Relaxed structures from a DFT study of these cases:
- the W-P pair (W on Cu's site and P on Cu's site) in Cu (Fm-3m); 108-site supercell
- W on Cu's site in Cu (Fm-3m); 108-site supercell
- P on Cu's site in Cu (Fm-3m); 108-site supercell

They can include metastable forms, forms that only their symmetry keeps from distorting, and reference structures, such as a clean host or a free molecule. Many lattices were held, and may come from another functional. Learned potentials proposed many of the starting structures, and made any amorphous part.

A supercell with W in place of Cu and P in place of Cu (106 Cu, 1 P and 1 W atoms), relaxed in r2SCAN:
108
Lattice="0 0 10.7158 10.7158 0 0 0 10.7158 0" pbc="T T T"
Cu 3.573 0.006 0
Cu 1.781 1.779 0
Cu 5.359 1.785 0
Cu 8.955 1.826 0
Cu 0.018 3.581 0
Cu 3.564 3.579 0
Cu 7.138 3.571 0
Cu 8.922 5.33 0
Cu 1.778 5.366 0
Cu 5.365 5.363 0
Cu 3.563 7.126 0
Cu 7.151 7.178 0
Cu 10.707 7.152 0
Cu 1.814 8.937 0
Cu 5.318 8.904 0
P 8.95 8.909 0
W 7.228 10.632 0
Cu 10.682 10.709 0
Cu 1.777 0.002 1.784
Cu 0.014 1.801 1.803
Cu 3.569 1.79 1.786
Cu 7.15 1.797 1.806
Cu 1.793 3.574 1.784
Cu 5.354 3.575 1.786
Cu 8.936 3.581 1.801
Cu 0.006 5.359 1.785
Cu 3.569 5.351 1.784
Cu 7.142 5.367 1.784
Cu 1.785 7.138 1.785
Cu 5.342 7.13 1.803
Cu 8.932 7.14 1.796
Cu 0.004 8.927 1.796
Cu 3.563 8.923 1.801
Cu 5.347 10.709 1.806
Cu 8.974 0.032 1.894
Cu 7.112 8.886 1.894
Cu 0.029 0.005 3.601
Cu 3.56 0.004 3.576
Cu 7.137 0.007 3.595
Cu 1.797 1.796 3.575
Cu 5.347 1.797 3.576
Cu 8.94 1.816 3.605
Cu 0.014 3.582 3.576
Cu 3.569 3.575 3.571
Cu 7.139 3.584 3.576
Cu 5.348 5.347 3.575
Cu 1.79 5.354 3.571
Cu 8.938 5.355 3.571
Cu 0.009 7.134 3.569
Cu 3.562 7.13 3.576
Cu 7.139 7.115 3.601
Cu 1.789 8.922 3.571
Cu 5.328 8.92 3.605
Cu 8.946 8.914 3.625
Cu 1.801 0.004 5.358
Cu 5.341 0.009 5.358
Cu 8.936 0.012 5.358
Cu 0.019 1.803 5.358
Cu 3.569 1.796 5.358
Cu 7.135 1.803 5.358
Cu 1.795 3.578 5.358
Cu 5.348 3.575 5.358
Cu 8.938 3.592 5.358
Cu 3.566 5.349 5.358
Cu 7.139 5.342 5.358
Cu 0.012 5.355 5.358
Cu 1.789 7.132 5.358
Cu 5.341 7.125 5.358
Cu 8.941 7.116 5.358
Cu 0.028 8.918 5.358
Cu 3.552 8.922 5.358
Cu 7.132 8.924 5.358
Cu 0.029 0.005 7.115
Cu 3.56 0.004 7.14
Cu 7.137 0.007 7.121
Cu 1.797 1.796 7.141
Cu 5.347 1.797 7.14
Cu 8.94 1.816 7.111
Cu 0.014 3.582 7.14
Cu 3.569 3.575 7.145
Cu 7.139 3.584 7.14
Cu 5.348 5.347 7.141
Cu 1.79 5.354 7.145
Cu 8.938 5.355 7.145
Cu 0.009 7.134 7.147
Cu 3.562 7.13 7.14
Cu 7.139 7.115 7.115
Cu 1.789 8.922 7.145
Cu 5.328 8.92 7.111
Cu 8.946 8.914 7.091
Cu 8.974 0.032 8.821
Cu 7.112 8.886 8.821
Cu 1.777 0.002 8.931
Cu 0.014 1.801 8.913
Cu 3.569 1.79 8.929
Cu 7.15 1.797 8.909
Cu 1.793 3.574 8.931
Cu 5.354 3.575 8.929
Cu 8.936 3.581 8.915
Cu 0.006 5.359 8.931
Cu 3.569 5.351 8.931
Cu 7.142 5.367 8.931
Cu 1.785 7.138 8.931
Cu 5.342 7.13 8.913
Cu 8.932 7.14 8.92
Cu 0.004 8.927 8.92
Cu 3.563 8.923 8.915
Cu 5.347 10.709 8.909

A supercell with W in place of Cu and P in place of Cu (106 Cu, 1 P and 1 W atoms), relaxed in r2SCAN:
108
Lattice="0 0 10.7158 10.7158 0 0 0 10.7158 0" pbc="T T T"
P 3.559 0 0
W 7.176 0 0
Cu 10.694 0 0
Cu 1.781 1.792 0
Cu 5.333 1.82 0
Cu 8.962 1.826 0
Cu 0.014 3.589 0
Cu 3.561 3.609 0
Cu 7.147 3.579 0
Cu 1.778 5.358 0
Cu 5.366 5.358 0
Cu 8.934 5.358 0
Cu 0.014 7.127 0
Cu 3.561 7.107 0
Cu 7.147 7.137 0
Cu 1.781 8.924 0
Cu 5.333 8.896 0
Cu 8.962 8.89 0
Cu 1.781 0 1.792
Cu 5.333 0 1.82
Cu 8.962 0 1.826
Cu 0.015 1.797 1.797
Cu 3.559 1.797 1.797
Cu 7.141 1.82 1.82
Cu 1.784 3.578 1.793
Cu 5.349 3.587 1.799
Cu 8.94 3.584 1.798
Cu 0.001 5.358 1.794
Cu 3.565 5.358 1.801
Cu 7.149 5.358 1.791
Cu 1.784 7.138 1.793
Cu 5.349 7.129 1.799
Cu 8.94 7.132 1.798
Cu 0.015 8.919 1.797
Cu 3.559 8.918 1.797
Cu 7.141 8.896 1.82
Cu 0.014 0 3.589
Cu 3.561 0 3.609
Cu 7.147 0 3.579
Cu 1.784 1.793 3.578
Cu 5.349 1.799 3.587
Cu 8.94 1.798 3.584
Cu 0.002 3.579 3.579
Cu 3.566 3.578 3.578
Cu 7.146 3.588 3.588
Cu 1.782 5.358 3.579
Cu 5.356 5.358 3.581
Cu 8.935 5.358 3.58
Cu 0.002 7.137 3.579
Cu 3.566 7.138 3.578
Cu 7.146 7.128 3.588
Cu 1.784 8.922 3.578
Cu 5.349 8.917 3.587
Cu 8.94 8.918 3.584
Cu 1.778 0 5.358
Cu 5.366 0 5.358
Cu 8.934 0 5.358
Cu 0.001 1.794 5.358
Cu 3.565 1.801 5.358
Cu 7.149 1.791 5.358
Cu 1.782 3.579 5.358
Cu 5.356 3.581 5.358
Cu 8.935 3.58 5.358
Cu 0.001 5.358 5.358
Cu 3.568 5.358 5.358
Cu 7.147 5.358 5.358
Cu 1.782 7.137 5.358
Cu 5.356 7.135 5.358
Cu 8.935 7.136 5.358
Cu 0.001 8.922 5.358
Cu 3.565 8.915 5.358
Cu 7.149 8.924 5.358
Cu 0.014 0 7.127
Cu 3.561 0 7.107
Cu 7.147 0 7.137
Cu 1.784 1.793 7.138
Cu 5.349 1.799 7.129
Cu 8.94 1.798 7.132
Cu 0.002 3.579 7.137
Cu 3.566 3.578 7.138
Cu 7.146 3.588 7.128
Cu 1.782 5.358 7.137
Cu 5.356 5.358 7.135
Cu 8.935 5.358 7.136
Cu 0.002 7.137 7.137
Cu 3.566 7.138 7.138
Cu 7.146 7.128 7.128
Cu 1.784 8.922 7.138
Cu 5.349 8.917 7.129
Cu 8.94 8.918 7.132
Cu 1.781 0 8.924
Cu 5.333 0 8.896
Cu 8.962 0 8.89
Cu 0.015 1.797 8.919
Cu 3.559 1.797 8.918
Cu 7.141 1.82 8.896
Cu 1.784 3.578 8.922
Cu 5.349 3.587 8.917
Cu 8.94 3.584 8.918
Cu 0.001 5.358 8.922
Cu 3.565 5.358 8.915
Cu 7.149 5.358 8.924
Cu 1.784 7.138 8.922
Cu 5.349 7.129 8.917
Cu 8.94 7.132 8.918
Cu 0.015 8.919 8.919
Cu 3.559 8.918 8.918
Cu 7.141 8.896 8.896

A supercell with W in place of Cu and P in place of Cu (106 Cu, 1 P and 1 W atoms), relaxed in r2SCAN:
108
Lattice="0 0 10.7158 10.7158 0 0 0 10.7158 0" pbc="T T T"
Cu 1.784 1.787 0.004
Cu 5.324 1.816 0.003
Cu 8.956 1.812 0.032
Cu 0.011 3.583 0.006
Cu 3.558 3.589 0
Cu 7.14 3.578 0
Cu 1.788 5.36 0.001
Cu 5.353 5.362 -0.001
Cu 8.931 5.356 0.004
Cu 0.017 7.13 0
Cu 7.141 7.137 0
Cu 1.79 8.925 -0.001
Cu 8.96 8.896 0.003
Cu 0.006 10.712 0
Cu 3.566 10.713 0
W 7.132 10.704 0.013
Cu 0.021 1.791 1.798
Cu 3.56 1.795 1.796
Cu 7.129 1.815 1.818
Cu 1.792 3.582 1.789
Cu 5.343 3.591 1.794
Cu 8.935 3.593 1.798
Cu 0.01 5.364 1.789
Cu 3.567 5.365 1.789
Cu 7.138 5.363 1.789
Cu 1.793 7.139 1.789
Cu 5.345 7.135 1.794
Cu 8.939 7.132 1.796
Cu 0.019 8.915 1.794
Cu 3.563 8.917 1.794
Cu 7.139 8.891 1.821
Cu 1.791 10.71 1.789
Cu 5.319 10.711 1.821
Cu 8.959 10.701 1.818
Cu 8.937 1.793 3.548
Cu 1.789 1.791 3.575
Cu 5.347 1.798 3.585
Cu 0.01 3.582 3.567
Cu 3.568 3.584 3.574
Cu 7.138 3.589 3.586
Cu 1.792 5.363 3.573
Cu 5.349 5.365 3.575
Cu 8.935 5.361 3.575
Cu 0.012 7.14 3.574
Cu 3.569 7.141 3.578
Cu 7.141 7.129 3.588
Cu 1.793 8.921 3.575
Cu 5.345 8.917 3.584
Cu 8.941 8.919 3.585
Cu 0.017 10.709 3.586
Cu 3.557 10.713 3.588
Cu 7.139 10.711 3.577
Cu 0.009 1.795 5.34
Cu 3.567 1.793 5.347
Cu 8.939 3.581 5.34
Cu 8.937 7.138 5.347
Cu 1.782 0 5.359
Cu 5.358 0.001 5.36
Cu 8.933 0 5.353
Cu 7.144 1.789 5.353
Cu 1.785 3.579 5.353
Cu 5.354 3.582 5.357
Cu 0.007 5.357 5.353
Cu 3.568 5.362 5.359
Cu 7.144 5.354 5.359
Cu 1.79 7.14 5.359
Cu 5.354 7.138 5.359
Cu 0.01 8.926 5.357
Cu 3.566 8.926 5.359
Cu 7.145 8.93 5.36
Cu 0.008 0.005 7.131
Cu 7.149 0.005 7.144
Cu 1.812 1.794 7.136
Cu 5.32 1.799 7.135
P 8.95 1.806 7.097
Cu 0.002 3.574 7.136
Cu 3.564 3.589 7.14
Cu 7.149 3.579 7.131
Cu 1.782 5.354 7.14
Cu 5.356 5.356 7.14
Cu 8.938 5.384 7.136
Cu 0.017 7.136 7.14
Cu 3.566 7.138 7.14
Cu 7.137 7.129 7.131
Cu 1.784 8.928 7.14
Cu 5.35 8.922 7.131
Cu 8.943 8.892 7.135
Cu 3.557 10.709 7.131
Cu 1.782 0.002 8.928
Cu 5.328 0.002 8.899
Cu 8.959 0.008 8.904
Cu 0.011 1.796 8.926
Cu 3.556 1.798 8.93
Cu 7.152 1.815 8.904
Cu 1.78 3.577 8.928
Cu 5.352 3.583 8.923
Cu 8.94 3.583 8.926
Cu 0.005 5.352 8.928
Cu 3.566 5.36 8.926
Cu 7.145 5.354 8.928
Cu 1.788 7.138 8.926
Cu 5.348 7.132 8.919
Cu 8.942 7.128 8.93
Cu 0.011 8.924 8.923
Cu 3.56 8.92 8.919
Cu 7.146 8.9 8.899
Cu 3.558 7.13 10.713
Cu 5.322 8.894 10.713
